Relaxed point defects in Sc2Si2O7 (Fd-3m)

Each is one defect in a periodic cell, named by the atoms that it adds and removes. Nearby atoms may have rearranged, and its site needn't be the most stable one. Unless it was free, the lattice is the bulk crystal's, which may come from another functional.

One interstitial N atom (NO56Sc16Si16, charge -2, atomic moments summing to 0.8 μB), loosely relaxed in r2SCAN:
89
Lattice="0 9.2863 0 -9.2863 0 0 0 0 9.2863" pbc="T T T"
Sc -2.342 6.959 0.013
Sc -9.251 9.26 0.094
O -1.148 3.482 0.635
O -5.79 8.158 0.655
O -3.484 3.073 1.037
O -8.081 1.219 1.114
O -5.324 1.197 1.06
O -8.162 4.011 1.134
O -3.52 5.804 1.128
O -0.695 5.829 1.107
O -6.301 5.869 1.136
O -8.14 7.672 1.105
O -1.537 1.166 1.156
O -3.472 8.55 1.186
O -5.832 3.553 1.479
O -1.152 8.134 1.644
Sc -9.28 2.41 2.234
Si -4.667 2.408 2.245
Si -6.986 4.689 2.25
Si -2.303 0.013 2.336
Sc -6.873 0.141 2.323
Sc -2.406 4.626 2.335
Sc -4.682 7.011 2.262
Si 0 6.968 2.282
N -3.374 1.342 2.796
O -8.135 5.844 2.95
O -6.022 1.789 3.207
O -4.07 3.743 3.239
O -7.712 3.553 3.437
O -5.855 5.422 3.443
O -1.13 0.637 3.509
O -1.202 3.462 3.464
O -1.158 6.288 3.453
O -8.572 8.125 3.453
O -5.758 8.205 3.488
O -2.969 8.183 3.537
O -8.139 1.175 3.921
O -3.484 5.877 3.926
Si -6.99 2.353 4.549
Sc -6.995 6.993 4.532
O -4.243 1.849 4.603
Sc -2.319 2.144 4.631
Sc -0.038 4.607 4.631
Si -4.651 4.712 4.559
Si -2.289 6.965 4.637
Si -9.234 9.272 4.618
Sc -4.515 9.206 4.819
O -5.87 3.578 5.22
O -1.081 8.084 5.342
O -6.307 1.174 5.719
O -3.476 4.003 5.711
O -8.105 5.8 5.736
O -0.596 1.117 5.817
O -8.12 3.015 5.754
O -5.308 5.824 5.774
O -1.604 5.768 5.762
O -3.403 7.583 5.841
O -8.061 8.589 5.762
O -3.318 0.931 6.231
O -1.131 3.458 6.25
O -5.737 8.139 6.283
Sc -4.633 2.354 6.607
Si -6.914 0.008 6.919
Si -9.233 2.326 6.945
Si -2.303 4.607 6.908
Sc -6.908 4.667 6.893
Sc -9.212 6.908 6.983
Si -4.6 6.952 6.963
Sc -2.025 9.234 7.011
O -8.051 1.176 7.612
O -3.462 5.755 7.628
O -2.969 3.428 8.031
O -5.743 3.458 7.98
O -5.737 0.683 8.056
O -1.073 1.621 8.122
O -8.558 3.495 8.085
O -1.136 5.3 8.071
O -5.791 6.27 8.09
O -7.599 8.131 8.081
O -1.029 8.013 8.23
O -3.919 8.057 8.163
O -8.113 5.821 8.559
O -3.359 1.075 8.723
Si -4.578 0.007 9.248
Sc -6.859 2.257 9.155
Si -2.296 2.297 9.239
Sc -4.571 4.573 9.19
Si -9.283 4.652 9.243
Si -6.945 6.992 9.252

One interstitial N atom (NO56Sc16Si16, atomic moments summing to 0.8 μB), loosely relaxed in r2SCAN:
89
Lattice="0 9.2863 0 -9.2863 0 0 0 0 9.2863" pbc="T T T"
Sc -2.308 7.052 0.1
O -1.224 3.521 0.657
O -5.869 8.17 0.676
O -7.821 1.204 1.133
O -5.261 1.193 1.146
O -3.531 3.07 1.149
O -8.185 7.679 1.128
N -1.971 1.15 1.187
O -0.671 1.118 1.224
O -8.136 4.008 1.17
O -6.287 5.84 1.162
O -3.481 5.813 1.175
O -0.7 5.81 1.168
O -3.573 8.553 1.2
O -5.832 3.51 1.629
O -1.303 8.052 1.724
Si -4.68 2.341 2.326
Sc -9.003 2.466 2.348
Sc -2.319 4.583 2.271
Si -6.958 4.698 2.324
Si -0.046 6.982 2.332
Sc -6.937 9.272 2.329
Sc -4.656 6.913 2.383
Si -2.457 9.198 2.427
O -8.118 5.859 2.998
O -3.573 1.136 3.071
O -1.125 3.444 3.448
O -5.866 1.657 3.458
O -3.969 3.478 3.48
O -7.62 3.552 3.512
O -5.796 5.343 3.474
O -1.164 6.265 3.526
O -5.809 8.11 3.511
O -3.098 8.08 3.543
O -8.637 8.16 3.467
O -1.304 0.616 3.572
O -8.186 1.212 3.95
O -3.495 5.793 3.98
Si -0.046 0.011 4.646
Sc -2.316 2.245 4.571
Si -6.979 2.343 4.645
Si -4.65 4.652 4.649
Sc -7.034 6.999 4.636
Sc -0.088 4.661 4.68
Si -2.346 6.953 4.675
Sc -4.673 9.26 4.702
O -5.812 3.492 5.321
O -1.166 8.104 5.364
O -6.288 1.176 5.784
O -3.485 1.164 5.806
O -0.703 1.175 5.814
O -8.136 3.027 5.809
O -3.507 3.976 5.806
O -8.176 5.828 5.802
O -5.362 5.816 5.81
O -1.666 5.809 5.82
O -3.494 7.648 5.834
O -8.121 8.628 5.769
O -1.171 3.517 6.276
O -5.8 8.15 6.279
Si -6.959 0.017 6.928
Sc -4.644 2.376 6.904
Sc -6.983 4.675 6.935
Sc -2.328 0.057 7.026
Si -0.029 2.352 6.964
Si -2.352 4.666 6.962
Sc -0.08 6.947 6.977
Si -4.651 6.979 6.973
O -8.137 1.171 7.613
O -3.509 5.819 7.651
O -5.833 0.713 8.113
O -1.221 1.679 8.104
O -8.613 3.491 8.135
O -3.053 3.527 8.098
O -5.773 3.556 8.069
O -1.173 5.354 8.115
O -5.811 6.307 8.134
O -7.624 8.115 8.072
O -3.97 8.147 8.146
O -1.129 8.181 8.182
O -3.533 1.192 8.553
O -8.138 5.818 8.602
Sc -9.008 0.004 9.151
Si -2.415 2.405 9.219
Sc -4.653 4.734 9.243
Si -4.681 0.013 9.282
Sc -6.858 2.375 9.258
Si -0.026 4.66 9.276
Si -6.98 6.979 9.282

One interstitial N atom (NO56Sc16Si16, charge +2, atomic moments summing to 0.8 μB), loosely relaxed in r2SCAN:
89
Lattice="0 9.2863 0 -9.2863 0 0 0 0 9.2863" pbc="T T T"
Sc -2.207 6.887 0.046
O -5.875 8.182 0.634
O -1.063 3.404 0.697
O -8.09 1.242 1.091
O -5.309 1.192 1.092
O -7.976 4.072 1.094
O -6.229 5.87 1.144
O -8.185 7.68 1.109
O -3.59 8.47 1.104
O -3.379 2.951 1.198
O -0.644 5.746 1.178
O -3.445 5.759 1.183
O -1.749 0.956 1.258
O -5.722 3.52 1.62
O -1.304 7.979 1.682
N -0.966 1.271 2.306
Si -4.62 2.288 2.298
Sc -8.86 2.734 2.305
Si -6.847 4.733 2.307
Sc -4.7 6.915 2.279
Si -0.004 6.957 2.323
Si -2.592 8.988 2.311
Sc -7.045 9.262 2.289
Sc -2.335 4.546 2.352
O -3.591 0.994 2.945
O -8.056 5.86 2.992
O -1.329 0.534 3.369
O -5.835 1.644 3.438
O -5.828 8.136 3.434
O -8.628 8.197 3.425
O -3.907 3.397 3.508
O -1.063 3.475 3.523
O -7.512 3.601 3.515
O -5.708 5.358 3.464
O -1.1 6.262 3.529
O -3.12 7.988 3.511
O -8.179 1.23 3.919
O -3.389 5.695 3.992
Sc -4.685 0.059 4.583
Si -6.934 2.346 4.637
Si -4.59 4.621 4.649
Sc -9.282 4.738 4.652
Sc -6.858 6.941 4.671
Si -2.303 6.914 4.663
Si -9.207 9.269 4.685
Sc -2.273 2.459 4.796
O -5.746 3.468 5.328
O -1.161 8.162 5.278
O -0.669 1.189 5.738
O -6.266 1.157 5.753
O -3.462 1.158 5.773
O -8.09 3.028 5.79
O -3.437 3.951 5.829
O -8.084 5.838 5.809
O -5.289 5.797 5.789
O -1.581 5.816 5.845
O -3.431 7.609 5.827
O -8.083 8.602 5.775
O -5.781 8.122 6.241
O -1.141 3.49 6.314
Si -6.919 0.005 6.911
Sc -4.648 2.315 6.912
Si -9.247 2.335 6.951
Sc -6.97 4.63 6.961
Si -2.296 4.667 6.994
Sc -9.27 6.969 6.963
Si -4.62 6.968 6.95
Sc -2.393 9.203 6.961
O -8.098 1.155 7.584
O -3.463 5.808 7.662
O -5.771 0.719 8.064
O -8.556 3.497 8.107
O -5.746 3.509 8.088
O -2.982 3.507 8.134
O -5.786 6.295 8.111
O -1.137 8.129 8.135
O -7.628 8.153 8.079
O -3.979 8.16 8.072
O -1.111 1.632 8.161
O -1.143 5.319 8.153
O -3.414 1.136 8.63
O -8.115 5.839 8.568
Sc -9.118 0.036 9.107
Si -2.312 2.383 9.219
Sc -4.622 4.726 9.219
Si -4.664 9.284 9.237
Sc -6.82 2.315 9.274
Si -9.237 4.647 9.261
Si -6.966 6.995 9.252

One interstitial N atom (NO112Sc32Si32, charge -1), relaxed in r2SCAN:
177
Lattice="-9.2863 0 9.2863 0 9.2863 9.2863 -9.2863 9.2863 0" pbc="T T T"
Sc -4.641 4.639 0.004
O -8.132 7.586 1.15
O -1.699 1.155 1.154
O -3.491 3.014 1.156
O -6.27 5.793 1.156
Si -4.642 2.322 2.321
Sc -0.082 2.28 2.277
Si -6.962 4.641 2.321
Sc -6.995 9.228 2.294
O -3.491 1.157 3.014
O -8.127 5.794 3.012
O -3.959 3.483 3.482
O -1.173 3.488 3.486
O -5.802 5.326 3.481
O -8.602 8.118 3.48
O -5.795 8.112 3.488
O -10.451 9.968 3.479
O -3.481 5.803 3.956
O -8.126 10.439 4.037
Sc -4.641 0.006 4.638
Si -6.962 2.322 4.64
Sc -9.279 4.64 4.64
Si -4.642 4.643 4.642
Si -11.603 6.967 4.643
Sc -6.96 6.967 4.647
Si -2.321 6.964 4.642
Si -9.279 9.29 4.65
Sc -11.603 11.614 4.652
Si -6.96 11.609 4.654
O -5.802 3.482 5.325
O -10.445 8.125 5.325
O -6.27 1.157 5.792
O -8.127 3.013 5.793
O -3.481 3.957 5.802
O -10.916 5.807 5.806
O -8.124 5.802 5.801
O -5.326 5.803 5.802
O -1.635 5.805 5.804
O -12.763 7.654 5.806
O -3.479 7.65 5.804
O -8.13 8.583 5.817
O -12.766 10.445 5.803
O -9.985 10.441 5.815
O -6.274 10.452 5.829
O -8.118 12.295 5.828
O -5.805 8.124 6.28
O -10.447 12.764 6.279
Sc -0.016 6.938 6.937
Sc -2.336 9.283 6.949
Si -11.603 4.644 6.966
Sc -6.959 4.649 6.966
Si -2.321 4.642 6.963
Si -13.926 6.967 6.966
Sc -9.281 6.965 6.964
Si -4.64 6.964 6.963
Sc -11.604 9.287 6.964
Si -6.964 9.283 6.968
Sc -13.923 11.606 6.969
Si -9.287 11.606 6.968
Sc -6.959 13.924 6.963
O -8.131 1.151 7.586
O -3.479 5.805 7.649
O -12.763 5.807 7.653
O -8.13 10.44 7.651
O -8.602 3.481 8.117
O -5.795 3.489 8.11
O -10.445 5.327 8.125
O -5.805 6.281 8.123
O -13.242 8.125 8.124
O -10.444 8.125 8.123
O -7.649 8.13 8.129
O -3.968 8.125 8.125
O -1.201 8.08 8.079
O -15.088 9.968 8.116
O -5.813 9.971 8.135
O -10.442 10.92 8.128
O -12.29 12.764 8.123
O -8.599 12.757 8.134
O -5.803 12.767 8.132
O -10.445 14.601 8.123
O -8.13 5.818 8.582
O -12.754 10.44 8.585
O -3.497 10.449 8.59
O -8.121 15.072 8.589
Sc -6.997 2.292 9.222
Sc -0.028 9.228 9.231
Si -9.279 4.652 9.289
Sc -2.339 6.948 9.279
Sc -11.604 6.965 9.286
Si -6.964 6.969 9.282
Si -13.921 9.29 9.289
Sc -9.285 9.284 9.283
Si -4.648 9.286 9.286
Si -11.601 11.606 9.282
Sc -6.964 11.606 9.285
Si -2.331 11.602 9.278
Sc -13.951 13.906 9.325
Si -9.284 13.922 9.285
Si -6.967 16.238 9.28
O -10.451 3.48 9.967
O -15.088 8.117 9.967
O -5.813 8.136 9.97
O -10.435 12.757 9.969
N -17.52 10.331 10.331
O -8.127 4.039 10.438
O -12.767 5.804 10.445
O -9.986 5.817 10.44
O -8.13 7.652 10.439
O -12.754 8.585 10.44
O -3.497 8.591 10.448
O -14.537 10.442 10.442
O -10.917 10.44 10.439
O -8.125 10.444 10.444
O -5.327 10.449 10.448
O -8.122 13.242 10.448
O -9.98 15.073 10.448
O -6.274 5.83 10.451
O -12.741 12.295 10.451
O -12.773 15.083 10.455
O -10.441 8.129 10.919
O -15.014 12.843 10.946
O -5.806 12.765 10.924
O -10.461 17.395 10.913
O -16.732 11.14 11.136
Sc -11.604 4.654 11.614
Si -6.961 4.655 11.608
Sc -13.924 6.97 11.604
Si -9.287 6.969 11.605
Sc -4.649 6.961 11.611
Si -11.601 9.283 11.605
Sc -6.964 9.287 11.605
Si -2.331 9.279 11.601
Si -13.915 11.609 11.608
Sc -9.284 11.605 11.604
Sc -11.607 13.922 11.609
Si -9.29 16.24 11.601
O -8.118 5.829 12.294
O -12.741 10.452 12.294
O -10.447 6.28 12.764
O -12.29 8.124 12.764
O -8.599 8.135 12.756
O -5.803 8.134 12.766
O -10.435 9.971 12.756
O -15.014 10.946 12.842
O -5.806 10.925 12.764
O -16.904 12.845 12.844
O -13.217 12.778 12.777
O -10.437 12.767 12.765
O -7.646 12.765 12.764
O -15.077 14.641 12.776
O -10.445 15.562 12.769
O -12.294 17.411 12.769
O -8.121 10.448 13.242
O -12.76 15.096 13.249
Sc -6.959 6.964 13.923
Sc -13.949 9.324 13.906
Si -9.284 9.286 13.921
Sc -11.607 11.611 13.921
Sc -18.521 13.899 13.898
Si -13.919 13.937 13.936
O -10.445 8.124 14.6
O -15.077 12.777 14.64
O -8.121 8.59 15.072
O -9.979 10.449 15.072
O -12.772 10.456 15.083
O -12.76 13.249 15.095
O -17.401 15.081 15.081
O -14.607 15.096 15.095
O -10.445 12.77 15.561
O -15.086 17.411 15.562
Si -6.967 9.28 16.237
Sc -13.935 11.611 16.246
Si -9.29 11.602 16.239
O -10.462 10.914 17.394
O -12.294 12.77 17.41
O -15.086 15.563 17.41
O -16.942 17.395 17.395

One interstitial Ni atom (NiO56Sc16Si16, charge +2, atomic moments summing to 1.9 μB), loosely relaxed in r2SCAN:
89
Lattice="0 9.2863 0 -9.2863 0 0 0 0 9.2863" pbc="T T T"
Sc -6.974 2.338 0.006
Si -2.315 2.355 0.037
O -5.755 8.131 0.645
O -1.119 3.524 0.673
O -8.093 3.963 1.135
O -3.44 5.825 1.136
O -0.572 5.864 1.097
O -3.442 8.633 1.106
O -5.334 1.141 1.155
O -8.12 1.173 1.169
O -1.63 1.194 1.187
O -6.249 5.803 1.16
O -8.071 7.679 1.159
O -3.457 3.022 1.305
O -1.125 8.143 1.61
O -5.791 3.459 1.699
Sc -1.899 4.783 2.179
Sc -4.604 7.211 2.173
Si -7.019 4.64 2.322
Si -9.222 7.014 2.307
Si -2.293 9.276 2.314
Sc -7.005 0.005 2.361
Si -4.672 2.16 2.369
Sc -0.014 2.241 2.384
Ni -4.348 4.601 2.36
O -3.505 1.07 3.028
O -8.094 5.826 2.999
O -1.12 6.289 3.437
O -2.99 8.047 3.412
O -1.172 0.668 3.495
O -5.868 1.559 3.485
O -7.675 3.473 3.489
O -1.179 3.476 3.486
O -5.79 5.263 3.501
O -8.585 8.141 3.482
O -5.804 8.107 3.467
O -4.103 3.285 3.676
O -3.456 5.655 3.941
O -8.166 1.16 3.975
Si -2.315 6.924 4.606
Sc -6.974 6.963 4.629
Si -6.994 2.306 4.655
Sc -2.356 2.319 4.651
Sc -0.006 4.576 4.714
Sc -4.668 9.245 4.685
Si -0.016 9.271 4.66
Si -4.672 4.593 4.8
O -1.168 8.102 5.305
O -5.867 3.476 5.403
O -3.496 7.625 5.733
O -3.501 1.149 5.812
O -0.704 1.137 5.824
O -6.3 1.153 5.809
O -8.165 2.986 5.801
O -8.119 5.792 5.789
O -5.334 5.805 5.821
O -1.628 5.775 5.768
O -8.131 8.588 5.805
O -3.504 3.932 5.89
O -1.171 3.466 6.292
O -5.8 8.135 6.266
Sc -2.283 0.03 6.938
Sc -9.261 6.979 6.938
Si -4.628 7.004 6.926
Sc -4.679 2.27 6.997
Si -0.015 2.302 6.977
Sc -7.003 4.603 6.959
Si -2.292 4.647 6.971
Si -6.971 9.283 6.963
O -3.441 5.855 7.613
O -8.131 1.155 7.658
O -5.799 0.695 8.112
O -1.168 1.656 8.146
O -8.585 3.479 8.107
O -5.803 3.493 8.141
O -1.123 5.352 8.104
O -5.754 6.315 8.117
O -7.628 8.126 8.122
O -3.922 8.171 8.076
O -1.127 8.151 8.097
O -2.987 3.551 8.201
O -3.496 1.227 8.622
O -8.07 5.802 8.569
Sc -4.598 4.786 9.034
Si -4.628 0.035 9.243
Si -9.222 4.655 9.234
Sc -2.292 7.026 9.226
Sc -9.251 0.019 9.263
Si -6.937 6.97 9.277

One interstitial Ni atom (NiO56Sc16Si16, charge +4), loosely relaxed in r2SCAN:
89
Lattice="0 9.2863 0 -9.2863 0 0 0 0 9.2863" pbc="T T T"
Si -2.262 2.345 0.001
O -5.769 8.149 0.632
O -1.09 3.511 0.671
O -8.13 1.171 1.146
O -5.342 1.166 1.139
O -8.048 3.951 1.114
O -6.249 5.817 1.142
O -0.554 5.858 1.103
O -3.456 8.623 1.104
O -1.661 1.205 1.195
O -3.496 5.761 1.2
O -8.075 7.685 1.151
O -3.404 3.065 1.481
O -1.127 8.142 1.607
O -5.673 3.538 1.701
Sc -4.651 7.214 2.147
Sc -1.854 4.776 2.184
Sc -7.015 0.013 2.342
Si -7.026 4.668 2.293
Si -9.208 7.022 2.306
Si -2.304 9.257 2.316
Si -4.68 2.09 2.381
Sc -0.002 2.257 2.364
Ni -4.305 4.513 2.448
O -3.529 1.031 3.05
O -8.047 5.847 3.01
O -5.672 5.262 3.421
O -2.991 7.991 3.397
O -1.19 0.662 3.497
O -5.887 1.557 3.473
O -7.622 3.496 3.464
O -1.162 3.469 3.494
O -1.086 6.289 3.45
O -5.816 8.112 3.465
O -8.587 8.156 3.48
O -4.2 3.272 3.688
O -3.403 5.479 3.894
O -8.179 1.182 3.958
Si -0.018 0.001 4.645
Si -7.006 2.314 4.649
Si -2.26 6.961 4.614
Sc -2.236 2.258 4.703
Sc -0.005 4.602 4.705
Sc -7.042 7.095 4.695
Sc -4.674 9.25 4.689
Si -4.68 4.579 4.871
O -1.158 8.117 5.319
O -5.889 3.492 5.402
O -3.5 7.602 5.709
O -3.491 1.147 5.815
O -0.704 1.15 5.809
O -6.298 1.164 5.797
O -8.18 3.004 5.78
O -8.129 5.815 5.791
O -5.337 5.826 5.792
O -1.663 5.766 5.753
O -8.13 8.614 5.794
O -3.529 3.913 5.93
O -1.191 3.465 6.299
O -5.807 8.143 6.26
Sc -7.016 4.608 6.942
Si -4.63 7.013 6.919
Sc -2.295 9.278 6.934
Si -6.968 0.011 6.952
Sc -4.647 2.278 7.021
Si -0.021 2.315 6.961
Si -2.304 4.648 6.989
Sc -9.251 6.962 6.99
O -8.131 1.168 7.632
O -3.457 5.858 7.624
O -5.807 0.702 8.106
O -1.159 1.64 8.131
O -8.588 3.482 8.09
O -5.816 3.496 8.137
O -1.127 5.354 8.105
O -5.769 6.332 8.097
O -7.648 8.139 8.11
O -1.156 8.126 8.12
O -3.924 8.191 8.058
O -2.993 3.561 8.252
O -8.077 5.81 8.564
O -3.506 1.257 8.655
Sc -4.657 4.822 9.034
Si -4.631 0.042 9.236
Sc -7.044 2.266 9.152
Si -9.209 4.654 9.225
Sc -2.317 7.002 9.247
Si -6.948 6.987 9.261
Sc -9.27 9.274 9.285

One interstitial Ni atom (NiO56Sc16Si16, charge +1, atomic moments summing to 1 μB), loosely relaxed in r2SCAN:
89
Lattice="0 9.2863 0 -9.2863 0 0 0 0 9.2863" pbc="T T T"
Si -2.305 2.325 0.009
Si -6.96 6.98 0.01
O -5.804 8.197 0.65
O -1.09 3.482 0.652
O -5.327 1.219 1.118
O -8.069 3.959 1.121
O -0.606 5.827 1.097
O -3.417 5.869 1.119
O -3.458 8.68 1.095
O -8.119 1.167 1.16
O -1.609 1.163 1.159
O -3.413 2.984 1.224
O -6.306 5.874 1.227
O -8.123 7.677 1.16
O -1.167 8.12 1.611
O -5.713 3.575 1.688
Sc -2.015 4.665 2.115
Sc -4.623 7.275 2.111
Si -2.304 0.001 2.31
Si -4.637 2.264 2.338
Si -7.024 4.649 2.339
Si 0 6.982 2.311
Sc -9.283 2.25 2.378
Sc -7.041 9.284 2.379
Ni -4.36 4.938 2.469
O -3.495 1.117 3.006
O -8.17 5.79 3.009
O -1.203 6.26 3.428
O -3.027 8.082 3.427
O -1.171 0.667 3.48
O -5.853 1.599 3.456
O -7.687 3.433 3.457
O -1.179 3.459 3.471
O -8.62 8.116 3.479
O -5.827 8.106 3.469
O -4.051 3.348 3.642
O -5.938 5.232 3.644
O -8.156 1.13 3.96
O -3.546 5.734 4.065
Si -6.992 2.293 4.64
Sc -2.388 2.33 4.621
Sc -6.952 6.899 4.623
Si -2.358 6.927 4.616
Sc -0.043 4.607 4.681
Sc -4.681 9.244 4.678
Si -0.029 9.257 4.654
Si -4.694 4.588 4.825
O -1.19 8.098 5.296
O -5.851 3.433 5.416
O -6.307 1.118 5.777
O -3.511 1.148 5.793
O -0.708 1.131 5.809
O -8.166 2.978 5.778
O -8.135 5.775 5.796
O -1.64 5.78 5.778
O -3.505 7.644 5.779
O -8.155 8.577 5.808
O -3.512 3.923 5.898
O -5.361 5.771 5.898
O -1.173 3.469 6.279
O -5.817 8.109 6.278
Sc -2.305 0.014 6.92
Sc -9.265 6.981 6.929
Sc -4.672 2.282 6.979
Si -0.014 2.301 6.951
Sc -7 4.612 6.981
Si -2.298 4.643 6.974
Si -4.643 6.985 6.976
Si -6.984 9.271 6.951
O -8.129 1.155 7.646
O -3.446 5.838 7.639
O -5.805 0.703 8.089
O -1.16 1.644 8.123
O -8.581 3.481 8.091
O -5.794 3.489 8.145
O -1.123 5.342 8.1
O -7.642 8.124 8.122
O -3.943 8.161 8.099
O -1.134 8.152 8.084
O -2.978 3.534 8.186
O -5.751 6.305 8.188
O -3.483 1.206 8.574
O -8.08 5.802 8.575
Si -4.64 0.065 9.232
Si -9.222 4.644 9.234
Sc -4.575 4.7 9.154
Sc -2.283 7.001 9.221
Sc -9.27 0.022 9.259
Sc -6.961 2.322 9.283

One interstitial Ni atom (NiO56Sc16Si16, charge +3, atomic moments summing to 1 μB), loosely relaxed in r2SCAN:
89
Lattice="0 9.2863 0 -9.2863 0 0 0 0 9.2863" pbc="T T T"
Si -2.298 2.352 0.013
O -5.743 8.09 0.639
O -1.148 3.532 0.687
O -8.119 3.951 1.145
O -6.254 5.758 1.102
O -0.565 5.866 1.122
O -3.441 8.606 1.111
O -5.347 1.097 1.173
O -8.129 1.17 1.168
O -1.658 1.209 1.199
O -3.471 5.764 1.151
O -8.061 7.677 1.161
O -3.491 3.019 1.365
O -1.113 8.151 1.618
O -5.817 3.41 1.697
Sc -1.884 4.826 2.233
Sc -4.622 7.16 2.195
Ni -4.349 4.448 2.284
Si -7.028 4.638 2.29
Si -9.196 7.023 2.314
Si -2.295 9.265 2.319
Sc -7.006 0.002 2.354
Si -4.7 2.086 2.388
Sc -0.021 2.265 2.361
O -3.521 1.04 3.04
O -8.025 5.85 3.012
O -5.629 5.242 3.35
O -2.983 8.024 3.411
O -1.184 0.678 3.502
O -5.874 1.541 3.506
O -7.644 3.504 3.496
O -1.168 3.485 3.498
O -1.068 6.298 3.464
O -5.803 8.099 3.472
O -8.579 8.162 3.488
O -4.118 3.286 3.654
O -3.385 5.627 3.946
O -8.176 1.189 3.974
Si -2.292 6.928 4.617
Si -0.021 0.009 4.656
Si -6.993 2.319 4.663
Sc -2.274 2.296 4.697
Sc -9.262 4.596 4.7
Sc -7.034 7.106 4.715
Sc -4.638 9.243 4.671
Si -4.633 4.61 4.792
O -1.163 8.119 5.316
O -5.86 3.511 5.371
O -5.332 5.842 5.746
O -3.488 7.636 5.732
O -6.298 1.185 5.831
O -3.489 1.153 5.814
O -0.705 1.157 5.823
O -8.161 3.008 5.808
O -8.122 5.819 5.796
O -1.616 5.788 5.791
O -8.13 8.622 5.806
O -3.502 3.931 5.891
O -1.173 3.472 6.298
O -5.806 8.157 6.261
Sc -2.29 0.002 6.932
Sc -7.017 4.6 6.936
Si -4.634 7.017 6.9
Si -6.971 0.02 6.973
Sc -4.67 2.27 6.998
Si -0.017 2.315 6.983
Si -2.294 4.648 6.977
Sc -0.007 6.944 6.974
O -3.457 5.861 7.595
O -8.134 1.169 7.662
O -5.807 0.695 8.128
O -1.168 1.653 8.144
O -8.597 3.484 8.114
O -5.818 3.493 8.128
O -1.143 5.354 8.124
O -5.78 6.318 8.062
O -7.638 8.136 8.122
O -1.147 8.141 8.117
O -3.926 8.174 8.07
O -3.004 3.553 8.212
O -8.093 5.806 8.568
O -3.512 1.239 8.651
Sc -4.634 4.829 8.975
Sc -7.003 2.304 9.239
Si -9.239 4.655 9.245
Sc -2.316 7.029 9.248
Si -4.631 0.015 9.251
Si -6.945 6.967 9.258
Sc -9.25 9.285 9.272
